Relaxed surfaces of NaNbO3 (P-1)

Miller indices refer to the conventional cell with roughly a = 5.0 Å, b = 7.9 Å, c = 14.0 Å, alpha = 79.9°, beta = 88.4°, gamma = 88.4°. A slab's termination, or an adsorbate's site, needn't be the most stable one. Unless it was free, the lattice is the bulk crystal's, which may come from another functional.

A (1-11) slab (40 Na, 40 Nb and 120 O atoms), relaxed in PBEsol with the first 46 atoms held:
200
Lattice="9.4826 0 0 -0.5422 14.7676 0 0 0 35.2765" pbc="T T F"
O 6.129 1.361 15.529
O 4.367 8.428 15.533
Na 0.313 6.9 15.594
O 0.429 4.542 15.833
O 1.649 12.243 15.829
Na 5.703 13.77 15.767
Na 3.591 4.46 16.073
O 5.939 10.673 16.122
Na 8.102 11.717 16.243
O 8.922 2.102 16.309
Nb 1.458 10.357 16.499
O 1.811 8.382 16.723
O 7.84 13.92 16.657
Nb 6.744 2.754 16.822
O 3.467 10.453 17.015
O 2.167 2.98 17.142
Nb 3.642 8.093 17.28
O 8.161 8.323 17.302
O 5.313 3.637 17.402
O 3.871 6.326 17.42
O 1.387 0.329 17.488
Na 6.364 5.845 17.535
Nb 8.968 0.529 17.628
Nb 0.354 3.896 17.649
Na 2.416 13.348 17.741
O 7.934 4.096 17.789
O 4.008 0.788 17.875
O 4.909 12.867 17.857
O 0.619 10.87 17.974
Nb 5.138 11.1 17.997
O 7.155 1.445 18.134
O 5.313 8.74 18.262
Nb 2.578 1.671 18.455
O 0.94 5.272 18.619
O 6.969 10.811 18.553
Nb 7.322 8.836 18.778
O 0.4 2.323 18.967
Na 0.677 7.476 19.033
O 2.84 8.52 19.154
Na 5.188 14.733 19.203
O 7.131 6.95 19.447
O 8.351 14.651 19.444
Na 3.076 5.423 19.509
O 3.193 3.064 19.748
O 4.413 10.765 19.744
Na 8.467 12.293 19.682
O 5.772 14.153 7.051
O 0.781 5.826 7.346
Na 3.686 14.492 8.211
O 3.832 4.935 8.488
Na 8.401 7.014 8.46
O 6.408 11.576 8.451
Nb 6.605 13.596 8.494
O 3.399 1.756 8.597
O 8.596 12.773 8.718
Nb 1.788 5.746 8.786
O 8.504 9.394 8.755
Na 0.138 2.39 8.862
O 3.114 7.301 8.875
Na 4.772 10.075 8.933
O 8.421 0.316 9.112
O 6.482 5.733 9.151
O 2.825 10.926 9.442
Nb 8.004 11 9.372
Nb 3.652 3.263 9.486
O 1.743 3.923 9.524
Nb 4.747 6.578 9.591
Na 1.401 8.828 9.603
O 5.605 3.179 9.8
O 5.397 13.935 9.821
O 0.724 6.625 9.995
O 5.454 8.189 9.971
O 1.568 13.424 10.104
Nb -0.2 14.196 10.202
O 8.353 3.628 10.298
Na 6.726 1.24 10.546
Nb 6.82 4.457 10.589
O 0.049 11.289 10.611
O 0.941 1.029 10.779
Nb 1.995 11.616 10.845
O 4.486 5.557 11.143
O 7.034 11.067 11.086
O 3.446 2.947 11.418
Na 0.945 3.174 11.624
O 1.838 9.778 11.735
O 8.413 13.551 11.727
Na 3.239 0.591 11.822
Na 6.714 8.659 11.8
O 7.224 5.98 11.87
Na 5.36 13.013 12.033
Na 0.518 6.166 12.18
O 3.163 12.302 12.166
O 6.216 3.59 12.384
Nb 8.311 11.613 12.482
O 5.62 0.665 12.653
Nb 4.024 4.247 12.782
O 8.622 9.687 12.815
O 0.723 11.84 13.137
O 2.491 5.06 13.164
O 8.893 4.471 13.265
Nb 0.988 9.494 13.399
O 5.45 9.727 13.421
Na 0.254 0.148 13.484
O 8.08 1.793 13.582
O 1.232 7.737 13.648
Nb 6.184 2 13.713
Nb 7.061 5.372 13.694
Na 3.544 7.26 13.705
O 5.145 5.571 13.836
O 7.34 12.197 13.847
O 1.242 2.31 13.928
O 2.073 14.346 13.907
O 4.349 2.926 14.117
Nb 2.374 12.581 14.071
O 2.578 10.228 14.397
Nb 9.269 3.141 14.546
O 4.201 12.289 14.617
O 7.651 6.749 14.657
Nb 4.58 10.307 14.848
O 7.093 3.799 15.042
Na 7.418 8.955 15.12
O 0.094 9.981 15.24
Na 2.913 1.434 15.271
Na 6.409 2.991 20.005
O 8.686 9.211 20.037
O 2.229 0.627 20.235
Na 1.361 10.238 20.156
Nb 4.2 8.886 20.429
O 1.129 12.444 20.619
Nb 0.053 1.284 20.73
O 4.578 6.904 20.659
O 6.201 8.965 20.879
O 4.973 1.5 21.159
Nb 6.406 6.612 21.206
O 8.08 2.115 21.348
O 6.707 4.847 21.37
O 1.439 6.996 21.43
O 3.635 13.622 21.44
Nb 3.138 2.425 21.564
O 7.547 11.456 21.628
Na 5.235 11.933 21.572
Nb 1.719 13.82 21.583
O 1.242 2.632 21.694
Na 9.068 4.277 21.793
O 3.33 9.466 21.855
Nb 7.792 9.699 21.878
O -0.113 14.722 22.012
O 8.057 7.353 22.139
O 6.289 14.132 22.112
Nb 5.298 0.178 22.494
O 0.158 9.506 22.461
O 3.702 3.76 22.623
Nb 0.469 7.58 22.795
O 3.106 0.835 22.892
O 5.617 6.891 23.11
Na 8.262 13.027 23.097
Na 3.419 6.18 23.243
O 1.556 13.213 23.407
Na 6.083 3.835 23.455
O 0.366 5.642 23.549
O 6.942 9.415 23.542
Na 2.066 10.534 23.476
Na 8.377 1.251 23.653
O 5.876 1.479 23.859
O 4.293 13.636 24.134
O 1.746 8.126 24.191
Nb 6.784 7.577 24.432
O 8.381 3.397 24.497
Na 2.596 3.186 24.73
O 8.73 7.904 24.666
Nb 1.959 14.736 24.688
O 0.968 0.797 24.979
Nb 8.98 4.997 25.075
O 7.212 5.769 25.173
O 3.325 11.004 25.306
O 8.055 12.568 25.281
O 3.717 1.247 25.477
O 3.382 5.258 25.456
Na 7.379 10.365 25.673
Nb 4.033 12.615 25.685
O 7.578 0.502 25.752
Nb 5.67 1.162 25.791
O 5.955 8.267 25.835
Nb 0.776 8.193 25.904
O 2.297 13.46 26.125
O 0.901 4.109 26.165
Na 4.008 9.118 26.343
Na 9.184 2.035 26.415
O 5.666 11.892 26.401
O 0.276 9.799 26.521
Nb 6.991 13.447 26.491
O 0.184 6.42 26.559
O 5.923 2.669 26.68
Nb 2.175 5.597 26.782
O 2.371 7.617 26.825
Na 0.378 12.178 26.817
O 4.948 14.258 26.789
Na 5.093 4.701 27.065
O 7.999 13.366 27.931
O 3.008 5.04 28.225

A (110) slab (24 Na, 24 Nb and 72 O atoms), relaxed in PBEsol:
120
Lattice="9.2561 0 0 1.8807 13.9051 0 0 0 28.5685" pbc="T T F"
O 4.207 4.918 7.24
Na 3.743 2.641 7.727
O 1.566 1.809 7.874
O 10.298 9.249 8.145
Nb 3.954 6.296 8.35
O 3.892 8.275 8.629
Na 2.106 11.454 8.635
O 10.207 13.351 8.577
O 2.168 6.31 8.79
Nb 0.56 0.869 9.01
O 7.835 1.83 8.955
O 5.136 0.982 9.281
Nb 1.962 8.375 9.372
Nb 8.639 13.817 9.545
Na 1.517 4.256 9.597
O 6.699 8.324 9.616
O 3.46 13.372 9.607
O 7.909 12.198 9.76
O 4.917 6.062 9.892
Na 8.361 9.822 9.906
O 8.557 4.539 10.079
Na 5.516 12.186 10.328
O 2.147 10.065 10.406
Nb 7.947 2.937 10.512
O 0.506 1.921 10.621
O 9.935 7.654 10.564
Nb 5.265 8.053 10.642
O 3.283 2.772 10.656
O 6.036 3.215 10.736
Na 7.937 6.644 10.676
Nb 4.722 1.821 11.008
O 4.817 9.927 11.215
O 7.043 0.589 11.302
O 3.17 7.826 11.286
O 1.947 5.136 11.731
O 4.058 0.098 11.824
Na 4.821 5.021 11.884
Na 3.207 13.867 11.949
O 5.935 7.195 12.075
Nb 3.096 9.982 12.105
Nb 1.69 6.844 12.184
O 7.937 9.617 12.261
Na 1.528 3.032 12.363
O 8.145 2.829 12.482
O 2.83 11.686 12.617
O 5.207 2.14 13.039
O 9.152 6.896 12.957
O 1.469 9.098 13.031
Na 9.545 11.922 13.048
Nb 7.413 1.23 13.315
O 2.486 1.255 13.627
Nb 8.766 8.769 13.579
O 8.809 0.177 13.678
Nb 4.264 0.143 13.762
Na 8.251 4.862 13.778
O 3.997 9.193 13.765
O 8.002 13.644 13.778
O 2.577 6.822 13.902
O 5.937 4.777 14.156
Na 6.029 10.212 14.237
Na 5.405 7.077 14.331
O 5.497 12.513 14.413
O 8.857 10.467 14.666
Nb 5.29 3.241 14.807
O 3.432 3.645 14.791
O 7.437 8.097 14.804
Na 3.183 12.428 14.79
O 7.067 2.13 14.942
O 0.744 3.207 14.891
Nb 2.668 8.521 14.99
Nb 2.141 2.154 15.253
O 4.347 1.245 15.53
Na 1.889 5.367 15.521
O 9.965 8.192 15.537
O 2.282 10.394 15.611
O 8.604 5.603 15.952
O 1.408 0.555 16.087
Na 8.025 0.353 16.206
O 3.497 7.673 16.307
Nb 9.744 10.446 16.384
Nb 8.338 7.307 16.463
O 5.499 10.095 16.493
Na 8.227 3.423 16.619
O 5.496 3.286 16.744
Na 6.613 12.269 16.684
O 9.487 12.153 16.837
O 2.511 2.796 17.267
O 8.264 9.464 17.282
O 6.617 7.362 17.353
Nb 4.832 1.564 17.561
O 3.518 0.169 17.833
O 6.27 0.612 17.912
O 9.047 1.464 17.947
Nb 6.169 9.237 17.926
Na 3.497 10.646 17.893
O 1.499 9.636 18.005
Nb 1.606 0.448 18.057
Na 5.918 5.104 18.241
O 9.287 7.225 18.162
O 2.877 12.75 18.49
Na 3.073 7.468 18.663
O 6.517 11.228 18.677
O 3.525 5.092 18.809
Nb 2.795 3.473 19.024
O 7.974 3.918 18.961
O 4.735 8.966 18.952
Na 9.917 13.033 18.971
Nb 9.472 8.915 19.196
O 4.417 2.403 19.288
O 1.718 1.555 19.613
Nb 8.993 2.515 19.558
O 9.266 10.98 19.779
Na 9.328 5.835 19.933
O 7.542 9.014 19.939
O 1.227 3.939 19.992
Nb 7.48 10.993 20.219
O 1.136 8.041 20.424
O 7.988 1.576 20.695
Na 5.81 0.744 20.842
O 7.227 12.371 21.329

A (110) slab (40 Na, 40 Nb and 120 O atoms), relaxed in PBEsol:
200
Lattice="9.2561 0 0 1.8807 13.9051 0 0 0 37.0871" pbc="T T F"
O 4.18 4.969 7.193
Na 3.723 2.684 7.708
O 1.572 1.82 7.865
O 10.282 9.275 8.17
Nb 3.94 6.341 8.31
O 3.885 8.324 8.641
O 10.218 13.379 8.572
Na 2.132 11.493 8.654
O 2.164 6.347 8.789
Nb 0.569 0.897 9.015
O 7.855 1.858 8.964
O 5.148 1.016 9.255
Nb 1.952 8.403 9.394
Nb 8.65 13.852 9.536
Na 1.519 4.301 9.632
O 6.705 8.404 9.564
O 3.458 13.391 9.613
O 7.908 12.237 9.745
O 4.939 6.108 9.825
Na 8.37 9.895 9.863
O 8.561 4.572 10.112
Na 5.521 12.239 10.327
O 2.139 10.096 10.424
Nb 7.962 2.96 10.531
O 0.528 1.954 10.626
O 3.288 2.84 10.599
Na 7.932 6.691 10.641
O 9.938 7.675 10.583
Nb 5.266 8.114 10.572
O 6.047 3.235 10.724
Nb 4.705 1.858 10.967
O 4.818 9.971 11.192
O 7.061 0.603 11.298
O 3.173 7.853 11.309
O 4.009 0.166 11.791
Na 4.859 5.065 11.8
O 1.934 5.172 11.767
O 5.957 7.249 11.993
Na 3.188 13.889 11.965
Nb 3.113 10.025 12.103
Nb 1.693 6.88 12.219
O 8.025 9.755 12.23
Na 1.574 3.049 12.395
O 8.146 2.834 12.493
O 2.823 11.718 12.62
O 5.161 2.174 12.993
O 9.143 6.977 12.965
Na 9.472 11.952 12.982
O 1.497 9.146 13.064
Nb 7.395 1.232 13.328
Nb 8.782 8.856 13.559
Nb 4.216 0.163 13.741
O 8.782 0.189 13.734
O 2.416 1.226 13.673
O 7.964 13.671 13.732
Na 8.273 4.876 13.76
O 4.012 9.249 13.79
O 2.559 6.865 13.948
O 5.852 4.832 14.028
Na 5.439 7.163 14.205
Na 6.045 10.307 14.347
O 5.444 12.512 14.286
Nb 5.237 3.291 14.699
O 7.416 8.221 14.741
O 8.862 10.555 14.698
O 3.353 3.629 14.762
Na 3.202 12.414 14.83
O 7 2.17 14.919
O 0.661 3.121 15.002
Nb 2.665 8.586 14.987
Nb 2.1 2.132 15.313
O 4.311 1.254 15.508
O 9.931 8.272 15.546
O 2.248 10.435 15.652
Na 2.425 5.503 15.85
O 8.427 5.632 15.916
O 1.43 0.46 16.21
Na 8.022 0.407 16.314
O 3.476 7.716 16.31
Nb 8.307 7.346 16.398
Nb 9.731 10.492 16.404
O 5.464 3.433 16.618
Na 8.179 3.472 16.609
O 5.345 10.222 16.565
O 9.49 12.177 16.977
O 6.541 7.462 17.159
O 2.583 2.612 17.279
O 8.142 9.582 17.296
Na 6.912 12.442 17.279
Nb 4.784 1.751 17.486
O 6.213 0.753 17.843
Nb 6.163 9.308 17.848
Na 5.564 5.475 17.883
O 9.145 1.65 17.988
O 3.561 0.254 18.052
Nb 1.68 0.578 18.128
O 9.175 7.273 18.117
O 1.401 9.63 18.062
O 3.258 5.305 18.243
Na 3.418 10.691 18.521
Na 2.812 7.566 18.566
O 2.972 12.952 18.844
Nb 2.669 3.774 18.959
O 0.788 4.098 19.035
O 4.829 8.627 19.025
O 6.311 10.983 18.97
O 4.46 2.702 19.099
O 7.392 3.599 19.245
Nb 9.323 8.948 19.239
Na 9.922 12.782 19.204
Nb 8.821 2.601 19.601
O 1.767 1.739 19.808
Na 8.573 5.815 19.809
O 7.344 8.674 19.791
O 8.945 10.794 19.929
O 5.996 6.079 20.11
Na 5.426 0.879 20.478
O 8.141 0.918 20.469
O 10.141 8.035 20.522
Nb 5.755 7.764 20.683
Nb 7.179 10.91 20.689
Na 5.583 3.944 20.773
O 2.754 10.541 20.777
O 2.919 3.892 20.877
O 7.059 12.625 21.171
Na 3.805 12.753 21.237
O 3.981 7.821 21.435
O 5.555 9.985 21.541
O 9.294 3.097 21.58
Nb 2.249 2.22 21.774
O 3.689 1.231 22.085
Nb 3.565 9.671 22.1
O 6.605 2.182 22.168
O 0.996 0.723 22.325
Na 3.028 5.843 22.258
O 8.07 10.036 22.346
Nb 8.368 1.061 22.388
O 6.624 7.701 22.389
Na 9.441 7.95 22.74
O 0.786 5.745 22.802
Na 10.047 11.094 22.882
O 3.671 11.392 23.139
O 9.634 13.424 23.059
Nb 9.389 4.189 23.346
O 2.218 9.008 23.298
Na 7.213 13.381 23.328
O 1.933 3.125 23.415
O 4.823 4.162 23.353
O 7.522 4.585 23.355
Nb 6.704 9.4 23.528
Nb 6.21 3.12 23.759
O 4.733 9.11 24.023
O 8.444 2.178 24.095
Na 6.014 6.305 24.105
O 6.342 11.28 24.122
O 3.407 6.539 24.468
O 5.459 1.518 24.594
Na 2.775 1.303 24.692
O 7.461 8.502 24.857
Nb 4.537 11.376 24.869
Nb 3.117 8.232 24.984
Na 3.042 4.368 25.123
O 9.528 11.008 25.094
O 9.596 4.186 25.296
O 4.296 13.084 25.32
Na 10.627 13.192 25.287
O 6.544 3.748 25.79
O 3.057 10.404 25.779
O 1.412 8.285 25.896
Nb 8.9 2.493 26.12
O 7.558 1.117 26.363
Na 7.554 11.566 26.446
O 1.061 1.512 26.488
O 3.821 2.397 26.461
Nb 10.22 10.143 26.515
O 5.548 10.581 26.504
Nb 5.643 1.392 26.557
O 4.091 8.161 26.663
Na 9.964 6.018 26.76
O 6.925 13.685 26.975
Na 7.116 8.361 27.224
O 7.578 6.02 27.342
O 10.547 12.148 27.262
Na 2.83 0.051 27.455
O 2.771 4.865 27.474
O 8.78 9.853 27.523
Nb 6.836 4.405 27.551
Nb 4.278 9.853 27.694
O 8.458 3.336 27.832
O 5.751 2.493 28.123
Nb 3.78 3.454 28.072
O 4.066 11.91 28.299
Na 4.097 6.764 28.434
O 2.345 9.933 28.446
O 5.268 4.878 28.515
Nb 2.29 11.916 28.778
O 5.204 8.981 28.918
O 2.777 2.532 29.223
Na 0.626 1.668 29.379
O 2.05 13.288 29.894

A (10-1) slab (24 Na, 24 Nb and 72 O atoms), relaxed in PBEsol:
120
Lattice="7.9152 0 0 2.5645 14.8026 0 0 0 28.6596" pbc="T T F"
O 7.945 12.459 6.617
O 7.817 4.39 7.027
Na 7.134 2.241 7.247
O 3.697 6.945 7.718
Nb 7.978 13.761 7.82
O 6.88 0.022 7.862
O 5.091 2.892 8.218
Na 4.395 10.048 8.199
O 3.947 0.153 8.336
Na 5.054 5.173 8.278
Nb 8.395 5.531 8.277
O 8.709 7.436 8.272
Na 7.431 10.773 8.288
O 5.331 12.089 8.755
O 6.104 8.759 8.973
O 2.024 5.107 9.178
Nb 2.934 7.087 9.311
Nb 4.567 1.684 9.425
O 7.041 5.802 9.526
O 7.897 12.87 9.492
O 3.002 9.057 9.603
Nb 7.413 7.928 9.859
Nb 5.92 13.165 10.084
Na 10.216 13.556 10.071
O 8.249 9.679 10.196
O 3.079 2.349 10.304
O 4.115 6.307 10.41
O 4.399 14.415 10.475
O 6.019 1.861 10.651
O 1.407 7.396 10.96
O 4.277 0.065 11.062
Nb 2.044 9.71 11.144
O 2.408 11.451 11.179
Na 6.922 3.92 11.317
Na 2.824 4.461 11.289
O 5.873 12.12 11.537
O 6.84 7.661 11.635
Na 5.684 9.853 11.631
Nb 2.309 1.029 11.722
O 0.975 2.154 12
O 9.658 14.294 12.18
Nb 5.759 0.665 12.278
O 3.611 9.044 12.268
Na 4.863 6.828 12.493
O 5.001 4.524 12.675
O 8.315 5.173 12.653
Nb 8.532 6.949 12.728
Na 3.837 12.453 12.754
Na 7.803 12.266 12.918
O 3.754 1.876 12.978
O 9.001 9.372 12.955
O 4.722 14.589 13.262
O 6.356 2.05 13.441
O 2.263 7.065 13.689
O 6.302 10.307 13.779
O 7.507 14.42 13.787
Nb 4.797 3.31 13.968
Na 8.323 3.299 14.027
Nb 3.074 8.896 14.104
O 7.48 7.554 14.247
O 3.268 10.847 14.412
Na 7.776 0.299 14.632
Nb 7.674 9.505 14.556
Nb 3.387 0.288 14.692
O 3.241 3.981 14.873
O 4.446 8.094 14.881
O 8.485 11.336 14.97
O 1.827 1.548 15.219
O 6.025 3.812 15.397
O 4.429 1.722 15.681
Na 2.945 6.135 15.741
O 1.747 9.029 15.705
Na 6.911 5.948 15.906
Nb 2.216 11.452 15.932
O 2.433 13.228 16.007
O 5.747 13.877 15.984
Na 5.885 11.573 16.166
Nb 2.424 2.933 16.381
O 7.136 9.357 16.391
O 1.09 4.107 16.48
O 7.209 1.444 16.66
Nb 5.875 2.569 16.938
Na 5.064 8.548 17.029
O 3.908 10.74 17.025
O 4.875 6.281 17.122
Na 3.826 14.481 17.342
Na 7.924 13.94 17.371
O 8.34 6.95 17.481
Nb 8.704 8.691 17.515
O 3.906 3.533 17.598
O 9.341 11.005 17.7
O 2.164 1.738 18.009
O 6.349 3.985 18.185
O 6.633 12.094 18.249
O 5.105 1.249 18.355
O 2.499 8.722 18.464
Na 8.448 4.845 18.588
Nb 4.828 5.236 18.576
Nb 3.335 10.473 18.801
O 7.746 9.344 19.057
O 3.707 12.599 19.134
Nb 3.617 1.914 19.234
O 2.851 5.531 19.167
Nb 7.814 11.314 19.349
O 8.724 13.293 19.481
O 4.643 9.641 19.687
O 5.417 6.312 19.905
O 4.236 3.445 20.324
O 3.093 0.707 20.442
Na 3.317 7.628 20.372
O 2.039 10.965 20.388
Nb 2.353 12.87 20.382
Na 5.694 13.228 20.382
Na 6.353 8.353 20.461
O 1.304 3.576 20.797
Nb 2.77 4.64 20.839
O 7.051 11.456 20.941
Na 1.049 1.358 21.412
O 2.931 14.011 21.632
O 2.802 5.942 22.042

A (1-10) slab (24 Na, 24 Nb and 72 O atoms), relaxed in PBEsol with the first 50 atoms held:
120
Lattice="9.4826 0 0 2.2216 13.8547 0 0 0 28.7672" pbc="T T F"
O 8.529 11.965 11.763
O 7.148 8.029 11.994
Nb 9.635 1.077 12.216
Na 10.31 8.019 12.247
O 5.116 0.85 12.26
Na 9.685 4.902 12.347
O 5.397 12.071 12.335
Nb 10.361 11.844 12.378
O 3.365 4.892 12.601
O 1.984 0.957 12.832
O 10.59 10.189 13.012
O 6.158 5.824 13.14
O 2.549 12.742 13.138
Na 3.6 9.76 13.258
Nb 3.98 6.594 13.447
Na 3.482 2.697 13.496
Nb 4.558 12.98 13.605
O 8.886 6.902 13.691
O 2.55 7.605 13.754
Nb 7.072 7.923 13.918
O 8.91 1.25 13.987
O 5.171 8.154 13.996
O 9.559 12.784 14.056
Na 7.396 11.748 14.234
O 5.618 3.093 14.307
Na 5.881 0.862 14.533
O 7.658 9.517 14.46
O 5.939 13.681 14.712
O 8.106 4.456 14.771
Nb 6.204 4.687 14.849
O 4.367 11.361 14.78
O 1.245 5.005 15.013
O 4.391 5.709 15.076
Nb 10.941 13.484 15.162
Nb 9.296 6.016 15.32
Na 9.795 9.913 15.271
Na 9.677 2.85 15.509
O 7.119 6.786 15.627
O 3.467 13.722 15.63
O 2.687 2.421 15.755
O 11.293 11.654 15.936
O 9.912 7.718 16.166
O 7.88 0.539 16.432
Nb 2.916 0.766 16.389
Na 3.591 7.708 16.42
Na 2.967 4.591 16.52
O 8.161 11.76 16.507
Nb 3.642 11.533 16.551
O 6.129 4.581 16.773
O 4.747 0.645 17.004
O 6.303 1.442 6.715
O 9.967 7.039 8.138
O 3.403 8.247 8.243
Nb 6.989 1.025 8.254
O 2.875 12.313 8.315
Na 7.9 6.465 8.365
O 8.854 1.236 8.501
Na 2.163 10.181 8.806
O 9.416 13.081 8.911
O 3.548 5.849 9.04
Nb 1.913 6.937 9.207
Na 0.772 2.774 9.493
O 6.115 7.281 9.501
Nb 11.392 13.25 9.466
Na 4.79 12.091 9.695
O 6.136 1.627 9.823
Nb 4.416 8.203 9.791
O 6.7 13.188 9.959
O 2.906 3.128 10.245
O 4.894 9.886 10.156
O 2.216 8.371 10.385
O 1.03 0.29 10.485
O 1.591 5.667 10.61
O 11.161 11.655 10.63
Nb 3.463 4.765 10.664
O 8.052 5.539 10.698
Na 3.182 1.027 10.803
O 5.414 4.704 10.751
Nb 8.097 13.744 10.931
Nb 6.507 6.287 11.156
Na 6.826 10.398 11.341
O 8.039 0.15 11.438
O 4.399 7.134 11.492
O 9.346 2.751 11.632
Na 6.728 2.959 11.596
O 3.931 9.86 17.135
Na 6.549 9.651 17.171
O 8.878 5.476 17.275
O 5.238 12.46 17.329
Na 6.451 2.212 17.427
Nb 6.77 6.323 17.611
Nb 7.401 12.721 17.836
O 7.863 7.906 18.017
Na 10.095 11.583 17.965
O 2.116 0.955 18.137
O 5.225 7.071 18.069
Nb 9.814 7.845 18.103
O 2.203 6.944 18.157
O 2.765 12.32 18.282
O 1.578 4.239 18.382
O 10.371 9.482 18.522
O 8.383 2.724 18.611
O 8.799 13.276 18.808
O 7.141 10.983 18.944
Nb 8.861 4.407 18.976
Na 8.487 0.519 19.072
O 7.162 5.33 19.266
Na 3.022 9.836 19.274
Nb 4.106 13.215 19.301
Nb 1.881 5.673 19.561
O 9.729 6.761 19.727
O 6.083 13.384 19.856
Na 1.631 2.429 19.961
O 4.423 11.375 20.266
Na 5.377 6.145 20.402
O 0.919 0.297 20.452
O 9.873 4.363 20.524
Nb 6.288 11.585 20.513
O 3.31 5.571 20.629
O 6.973 11.168 22.052

A (104) slab (32 Na, 32 Nb and 96 O atoms), relaxed in PBEsol with the first 64 atoms held:
160
Lattice="7.9152 0 0 1.8941 24.1042 0 0 0 26.3513" pbc="T T F"
O 4.29 12.359 10.991
O 3.512 3.686 11.071
O 8.161 5.877 11.09
Nb 2.966 1.896 11.394
Nb 1.893 4.961 11.443
O 0.986 3.119 11.503
Na 7.28 8.039 11.465
Na 5.526 4.705 11.587
Nb 7.903 13.513 11.587
Na 2.442 16.564 11.65
Na 3.435 8.248 11.688
Nb 6.858 16.58 11.69
Na 2.017 11.106 11.828
Nb 5.516 11.09 11.788
Na 8.939 19.422 11.79
Nb 4.471 14.157 11.891
Na 6.848 22.965 11.891
O 1.578 0.447 11.975
Na 5.094 19.631 12.013
Nb 2.566 22.71 12.035
Nb 7.513 1.67 12.084
O 4.212 21.793 12.388
O 8.862 23.984 12.407
O 8.083 15.311 12.487
O 6.177 2.72 12.608
O 5.316 15.849 12.572
O 7.063 18.123 12.568
O 5.939 13.131 12.941
O 3.125 14.26 13.041
O 9.399 21.424 12.98
O 2.167 5.348 13.162
O 3.988 10.931 13.195
O 8.52 12.631 13.157
O 2.426 18.215 13.19
O 1.468 9.303 13.31
O 3.109 2.139 13.371
O 6.569 10.432 13.41
O 6.331 20.842 13.743
O 5.445 5.439 13.783
O 7.192 7.714 13.779
O 4.424 8.252 13.864
O 5.54 23.683 13.944
O 0.38 1.77 13.963
Nb 2.027 0.853 14.317
Na 7.414 3.932 14.339
Nb 4.995 21.893 14.267
O 3.015 23.116 14.376
Na 5.66 0.598 14.46
Nb 8.037 9.406 14.46
Na 2.576 12.456 14.523
Na 3.569 4.14 14.561
Nb 6.992 12.472 14.564
Na 2.151 6.998 14.701
Nb 5.65 6.983 14.661
Na 9.073 15.315 14.663
Nb 4.605 10.049 14.765
Na 6.982 18.857 14.765
O 3.606 20.444 14.848
Na 5.228 15.523 14.886
Nb 2.7 18.602 14.908
Nb 9.541 21.667 14.958
O 4.346 17.685 15.261
O 8.996 19.877 15.28
O 8.218 11.203 15.361
O 0.337 2.108 7.44
O 3.746 5.331 7.66
O 1.461 17.593 7.693
O 6.335 18.669 7.962
O 0.675 6.755 8.118
O 5.294 13.585 8.087
O 4.249 16.494 8.055
O 2.92 8.092 8.195
O 7.061 15.955 8.184
O 7.467 9.497 8.275
O 6.81 22.284 8.282
O 1.908 10.994 8.514
Nb 2.598 6.271 8.592
Na 7.464 11.836 8.591
O 4.562 20.144 8.634
Na 5.37 8.701 8.67
Nb 1.306 9.303 8.739
Nb 7.936 17.753 8.684
Na 4.469 3.481 8.754
Na 2.103 15.608 8.818
Nb 5.508 15.159 8.869
Nb 4.533 18.167 8.945
Na 3.305 12.611 9.007
Nb 6.493 20.621 8.96
Nb 0.559 2.664 9.059
O 6.778 4.02 9.089
Na 2.387 20.461 9.1
Na 8.542 23.653 9.102
O 1.459 4.537 9.179
Na 5.008 23.673 9.152
Nb 7.457 5.751 9.285
O 8.209 19.653 9.297
O 2.229 1.77 9.505
O 6.022 6.746 9.668
O 7.346 1.487 10.104
O 5.744 17.358 10.181
O 3.217 18.424 10.152
O 3.892 14.999 10.268
O 2.259 22.403 10.286
O 1.303 13.504 10.388
O 8.409 16.931 10.362
O 3.007 6.266 10.495
O 1.354 9.012 10.531
O 6.452 14.583 10.567
O 6.302 21 10.694
O 4.268 0.771 10.89
O 5.231 9.558 10.905
O 7.06 11.825 10.902
O 5.448 11.738 15.449
O 7.277 14.004 15.447
O 8.24 22.792 15.461
O 6.206 2.563 15.657
O 6.056 8.98 15.784
O 3.239 14.55 15.82
O 1.586 17.296 15.856
O 4.099 6.632 15.989
O 3.29 10.059 15.963
O 2.333 1.16 16.066
O 0.701 8.563 16.083
O 1.376 5.139 16.199
O 6.764 6.204 16.17
O 5.162 22.075 16.248
O 6.485 16.817 16.683
O 2.363 21.793 16.846
O 4.299 3.91 17.054
Nb 5.051 17.812 17.066
O 3.134 19.026 17.172
Na 5.86 24.013 17.25
Na 9.394 23.994 17.199
Na 2.206 3.102 17.251
Na 1.288 10.951 17.345
O 5.73 19.542 17.262
Nb 4.033 20.899 17.292
Nb 6.015 2.941 17.391
Nb 7.975 5.395 17.406
Na 2.49 7.954 17.533
Nb 7 8.404 17.482
Nb 3.286 14.259 17.612
Na 8.039 20.082 17.597
O 7.946 3.419 17.717
Nb 4.572 5.809 17.667
Na 7.138 14.861 17.681
Na 5.044 11.727 17.76
O 2.684 12.569 17.838
Nb 1.995 17.291 17.76
O 5.698 1.279 18.069
O 5.04 14.065 18.077
O 5.447 7.607 18.167
O 1.673 15.47 18.157
O 3.918 16.808 18.233
O 8.258 7.069 18.297
O 7.214 9.977 18.264
O 6.173 4.893 18.389
O 3.132 5.969 18.658
O 8.761 18.232 18.691
O 4.256 21.455 18.911
